Relaxed surfaces of SnNi9 (P-3m1)

Miller indices refer to the conventional cell with roughly a = 5.1 Å, c = 10.2 Å. A slab's termination, or an adsorbate's site, needn't be the most stable one. Unless it was free, the lattice is the bulk crystal's, which may come from another functional.

A (0001) slab (36 Ni and 4 Sn atoms), relaxed in r2SCAN:
40
Lattice="5.0465 0 0 -2.5233 4.3704 0 0 0 32.9116" pbc="T T F"
Sn 0 2.914 6.828
Ni 1.269 0.733 7.372
Ni 3.777 0.733 7.372
Ni 2.523 2.905 7.372
Ni 0 1.464 9.307
Ni 2.523 1.457 9.327
Ni -1.255 3.638 9.307
Ni 1.255 3.638 9.307
Ni 0 0 11.273
Ni -1.258 2.187 11.292
Ni 1.258 2.187 11.292
Ni 0 4.366 11.292
Ni 1.244 0.718 13.248
Ni 3.803 0.718 13.248
Ni 2.523 2.934 13.248
Ni 0 2.914 13.288
Ni 0 1.43 15.304
Ni -1.285 3.656 15.304
Ni 1.285 3.656 15.304
Sn 2.523 1.457 15.445
Sn 0 2.914 17.466
Ni 1.238 0.715 17.608
Ni 3.809 0.715 17.608
Ni 2.523 2.941 17.608
Ni 2.523 1.457 19.623
Ni 0 1.436 19.664
Ni -1.279 3.652 19.664
Ni 1.279 3.652 19.664
Ni 0 0 21.639
Ni 2.523 0.005 21.62
Ni 1.266 2.183 21.62
Ni 3.781 2.183 21.62
Ni 1.268 0.732 23.605
Ni 3.778 0.732 23.605
Ni 0 2.914 23.582
Ni 2.523 2.906 23.605
Ni 0 1.466 25.538
Ni -1.254 3.637 25.538
Ni 1.254 3.637 25.538
Sn 2.523 1.457 26.085
